Relaxed structures from a DFT study of MoO2 adsorbed on Mo(110)

They can include metastable forms and reference structures, such as a clean host or a free molecule. Learned potentials proposed many of the starting structures, and made any amorphous part.

A slab (Mo65O2), relaxed in rev-vdW-DF2 with the first 32 atoms held:
67
Lattice="10.9074 0 0 -3.6358 10.2836 0 0 0 22.5" pbc="T T F"
Mo 0 0 6
Mo 2.727 0 6
Mo 5.454 0 6
Mo 8.181 0 6
Mo -0.909 2.571 6
Mo 1.818 2.571 6
Mo 4.545 2.571 6
Mo 7.272 2.571 6
Mo -1.818 5.142 6
Mo 0.909 5.142 6
Mo 3.636 5.142 6
Mo 6.363 5.142 6
Mo -2.727 7.713 6
Mo 0 7.713 6
Mo 2.727 7.713 6
Mo 5.454 7.713 6
Mo 0.909 1.285 8.226
Mo 3.636 1.285 8.226
Mo 6.363 1.285 8.226
Mo 9.089 1.285 8.226
Mo 0 3.856 8.226
Mo 2.727 3.856 8.226
Mo 5.454 3.856 8.226
Mo 8.181 3.856 8.226
Mo -0.909 6.427 8.226
Mo 1.818 6.427 8.226
Mo 4.545 6.427 8.226
Mo 7.272 6.427 8.226
Mo -1.818 8.998 8.226
Mo 0.909 8.998 8.226
Mo 3.636 8.998 8.226
Mo 6.363 8.998 8.226
Mo -0.895 2.575 10.445
Mo 4.53 2.567 10.445
Mo -1.802 5.181 10.433
Mo 1.802 10.245 10.433
Mo 2.713 -0.001 10.466
Mo 10.895 0.011 10.473
Mo 1.818 2.571 10.451
Mo 7.272 2.571 10.453
Mo 0.922 5.143 10.466
Mo 3.648 5.131 10.473
Mo 6.378 5.144 10.49
Mo 0 7.713 10.467
Mo 2.738 7.698 10.452
Mo 5.454 7.713 10.482
Mo 8.169 7.727 10.452
Mo 4.53 10.282 10.49
Mo 0.857 1.27 12.608
Mo 3.606 1.311 12.605
Mo 6.24 1.271 12.597
Mo 0.03 3.831 12.605
Mo 2.779 3.872 12.608
Mo 8.304 3.871 12.597
Mo -0.905 6.425 12.562
Mo 1.837 6.449 12.618
Mo 4.459 6.542 12.609
Mo 6.448 8.884 12.609
Mo -1.837 8.977 12.618
Mo 0.905 9.001 12.562
Mo 9.086 1.255 12.713
Mo 5.457 3.888 12.713
Mo 7.228 6.378 12.732
Mo 3.68 9.048 12.732
O 7.586 0.459 14.028
O 6.957 4.683 14.028
Mo 7.272 2.571 14.36

A slab (Mo65O2), relaxed in rev-vdW-DF2 with the first 32 atoms held:
67
Lattice="10.9074 0 0 -3.6358 10.2836 0 0 0 22.5" pbc="T T F"
Mo 0 0 6
Mo 2.727 0 6
Mo 5.454 0 6
Mo 8.181 0 6
Mo -0.909 2.571 6
Mo 1.818 2.571 6
Mo 4.545 2.571 6
Mo 7.272 2.571 6
Mo -1.818 5.142 6
Mo 0.909 5.142 6
Mo 3.636 5.142 6
Mo 6.363 5.142 6
Mo -2.727 7.713 6
Mo 0 7.713 6
Mo 2.727 7.713 6
Mo 5.454 7.713 6
Mo 0.909 1.285 8.226
Mo 3.636 1.285 8.226
Mo 6.363 1.285 8.226
Mo 9.089 1.285 8.226
Mo 0 3.856 8.226
Mo 2.727 3.856 8.226
Mo 5.454 3.856 8.226
Mo 8.181 3.856 8.226
Mo -0.909 6.427 8.226
Mo 1.818 6.427 8.226
Mo 4.545 6.427 8.226
Mo 7.272 6.427 8.226
Mo -1.818 8.998 8.226
Mo 0.909 8.998 8.226
Mo 3.636 8.998 8.226
Mo 6.363 8.998 8.226
Mo 0.028 0.052 10.409
Mo -0.898 2.582 10.45
Mo 3.625 5.117 10.446
Mo 2.743 0.001 10.462
Mo 8.203 0.001 10.479
Mo 1.831 2.58 10.467
Mo 4.553 2.574 10.464
Mo 7.286 2.558 10.471
Mo 0.9 5.142 10.471
Mo 6.357 5.148 10.492
Mo 9.081 5.145 10.464
Mo -2.719 7.709 10.464
Mo -0.001 7.708 10.457
Mo 2.723 7.692 10.451
Mo 5.435 7.688 10.458
Mo 1.827 10.278 10.473
Mo 6.489 9.03 12.543
Mo 0.884 1.276 12.571
Mo 3.651 1.278 12.606
Mo -0.02 3.815 12.598
Mo 5.485 3.801 12.61
Mo 8.19 3.838 12.59
Mo 2.726 3.857 12.582
Mo -0.955 6.426 12.616
Mo 1.836 6.432 12.6
Mo -1.747 8.972 12.626
Mo 0.881 8.981 12.604
Mo 9.077 1.241 12.715
Mo 6.288 1.316 12.658
Mo 4.48 6.462 12.665
Mo 3.596 9.008 12.725
Mo 7.298 6.359 12.759
O 7.677 0.376 13.917
O 5.899 6.318 14.252
Mo 5.342 8.204 14.425

A slab (Mo65O2), relaxed in rev-vdW-DF2 with the first 32 atoms held:
67
Lattice="10.9074 0 0 -3.6358 10.2836 0 0 0 22.5" pbc="T T F"
Mo 0 0 6
Mo 2.727 0 6
Mo 5.454 0 6
Mo 8.181 0 6
Mo -0.909 2.571 6
Mo 1.818 2.571 6
Mo 4.545 2.571 6
Mo 7.272 2.571 6
Mo -1.818 5.142 6
Mo 0.909 5.142 6
Mo 3.636 5.142 6
Mo 6.363 5.142 6
Mo -2.727 7.713 6
Mo 0 7.713 6
Mo 2.727 7.713 6
Mo 5.454 7.713 6
Mo 0.909 1.285 8.226
Mo 3.636 1.285 8.226
Mo 6.363 1.285 8.226
Mo 9.089 1.285 8.226
Mo 0 3.856 8.226
Mo 2.727 3.856 8.226
Mo 5.454 3.856 8.226
Mo 8.181 3.856 8.226
Mo -0.909 6.427 8.226
Mo 1.818 6.427 8.226
Mo 4.545 6.427 8.226
Mo 7.272 6.427 8.226
Mo -1.818 8.998 8.226
Mo 0.909 8.998 8.226
Mo 3.636 8.998 8.226
Mo 6.363 8.998 8.226
Mo 0.02 0.026 10.432
Mo -0.908 2.581 10.45
Mo 6.343 5.116 10.431
Mo 2.733 0.011 10.456
Mo 8.166 0 10.461
Mo 1.821 2.579 10.47
Mo 4.541 2.563 10.469
Mo 7.271 2.561 10.45
Mo -1.804 5.142 10.46
Mo 0.918 5.146 10.459
Mo 3.63 5.132 10.456
Mo -2.724 7.739 10.482
Mo -0.01 7.72 10.488
Mo 2.737 7.704 10.487
Mo 5.451 7.687 10.481
Mo 1.809 10.28 10.459
Mo 3.614 1.249 12.595
Mo 0.906 1.273 12.577
Mo 6.353 1.266 12.616
Mo 9.063 1.352 12.603
Mo 8.207 3.791 12.602
Mo 0.011 3.877 12.616
Mo 2.748 3.893 12.595
Mo 5.457 3.87 12.576
Mo 7.325 6.284 12.633
Mo 1.813 6.437 12.606
Mo 0.916 8.989 12.606
Mo 6.308 9.142 12.633
Mo -0.835 6.373 12.685
Mo 4.623 6.469 12.702
Mo -1.897 8.958 12.702
Mo 3.562 9.053 12.686
O -2.105 7.282 14.073
O 4.832 8.144 14.074
Mo 6.817 7.714 14.463

A slab (Mo65O2), relaxed in rev-vdW-DF2 with the first 32 atoms held:
67
Lattice="10.9074 0 0 -3.6358 10.2836 0 0 0 22.5" pbc="T T F"
Mo 0 0 6
Mo 2.727 0 6
Mo 5.454 0 6
Mo 8.181 0 6
Mo -0.909 2.571 6
Mo 1.818 2.571 6
Mo 4.545 2.571 6
Mo 7.272 2.571 6
Mo -1.818 5.142 6
Mo 0.909 5.142 6
Mo 3.636 5.142 6
Mo 6.363 5.142 6
Mo -2.727 7.713 6
Mo 0 7.713 6
Mo 2.727 7.713 6
Mo 5.454 7.713 6
Mo 0.909 1.285 8.226
Mo 3.636 1.285 8.226
Mo 6.363 1.285 8.226
Mo 9.089 1.285 8.226
Mo 0 3.856 8.226
Mo 2.727 3.856 8.226
Mo 5.454 3.856 8.226
Mo 8.181 3.856 8.226
Mo -0.909 6.427 8.226
Mo 1.818 6.427 8.226
Mo 4.545 6.427 8.226
Mo 7.272 6.427 8.226
Mo -1.818 8.998 8.226
Mo 0.909 8.998 8.226
Mo 3.636 8.998 8.226
Mo 6.363 8.998 8.226
Mo 1.813 2.526 10.43
Mo 0.899 5.144 10.449
Mo 5.479 7.73 10.431
Mo 5.442 0.002 10.473
Mo 4.534 2.567 10.486
Mo 7.272 2.575 10.462
Mo 9.995 2.573 10.467
Mo -1.82 5.149 10.455
Mo 6.368 5.145 10.461
Mo 3.623 5.153 10.459
Mo -2.718 7.712 10.468
Mo 0.014 7.705 10.474
Mo 2.733 7.71 10.48
Mo -3.632 10.279 10.466
Mo -0.898 10.269 10.453
Mo 4.546 10.276 10.463
Mo 6.459 1.237 12.593
Mo 0.917 1.274 12.571
Mo 9.105 1.27 12.612
Mo -0.031 3.858 12.584
Mo 2.623 3.869 12.563
Mo 8.141 3.856 12.613
Mo -0.894 6.422 12.601
Mo 4.578 6.401 12.63
Mo 7.279 6.411 12.612
Mo -1.79 9.031 12.603
Mo 3.655 8.976 12.605
Mo 6.359 8.972 12.589
Mo 0.907 9.076 12.612
Mo 3.692 1.349 12.716
Mo 5.529 3.784 12.695
Mo 1.753 6.496 12.837
O 4.014 3.094 14.014
Mo 3.492 5.074 14.505
O 2.132 6.292 14.799

A slab (Mo65O2), relaxed in rev-vdW-DF2 with the first 32 atoms held:
67
Lattice="10.9074 0 0 -3.6358 10.2836 0 0 0 22.5" pbc="T T F"
Mo 0 0 6
Mo 2.727 0 6
Mo 5.454 0 6
Mo 8.181 0 6
Mo -0.909 2.571 6
Mo 1.818 2.571 6
Mo 4.545 2.571 6
Mo 7.272 2.571 6
Mo -1.818 5.142 6
Mo 0.909 5.142 6
Mo 3.636 5.142 6
Mo 6.363 5.142 6
Mo -2.727 7.713 6
Mo 0 7.713 6
Mo 2.727 7.713 6
Mo 5.454 7.713 6
Mo 0.909 1.285 8.226
Mo 3.636 1.285 8.226
Mo 6.363 1.285 8.226
Mo 9.089 1.285 8.226
Mo 0 3.856 8.226
Mo 2.727 3.856 8.226
Mo 5.454 3.856 8.226
Mo 8.181 3.856 8.226
Mo -0.909 6.427 8.226
Mo 1.818 6.427 8.226
Mo 4.545 6.427 8.226
Mo 7.272 6.427 8.226
Mo -1.818 8.998 8.226
Mo 0.909 8.998 8.226
Mo 3.636 8.998 8.226
Mo 6.363 8.998 8.226
Mo 9.995 2.55 10.443
Mo 9.091 5.096 10.437
Mo 2.75 7.743 10.433
Mo 0.007 0.001 10.462
Mo 5.47 0.009 10.45
Mo 8.19 0.004 10.472
Mo 1.791 2.584 10.493
Mo 4.538 2.566 10.463
Mo 7.266 2.563 10.473
Mo 0.88 5.136 10.471
Mo 3.637 5.137 10.461
Mo 6.357 5.139 10.451
Mo -2.723 7.722 10.46
Mo 0.026 7.733 10.456
Mo 5.463 7.715 10.451
Mo -0.894 10.277 10.488
Mo 0.913 1.289 12.61
Mo 3.646 1.27 12.605
Mo 6.342 1.254 12.6
Mo 9.116 1.295 12.596
Mo 2.781 3.834 12.611
Mo 5.456 3.847 12.607
Mo 8.21 3.849 12.561
Mo -1.009 6.416 12.578
Mo 1.952 6.425 12.596
Mo 4.611 6.411 12.618
Mo 7.218 6.436 12.599
Mo 3.626 8.986 12.58
Mo 6.401 8.997 12.613
Mo 0.904 8.949 12.717
Mo -1.871 9.021 12.676
Mo 0.028 3.899 12.908
O -0.504 8.059 14.01
Mo 0.437 6.238 14.515
O 0.28 4.38 14.798
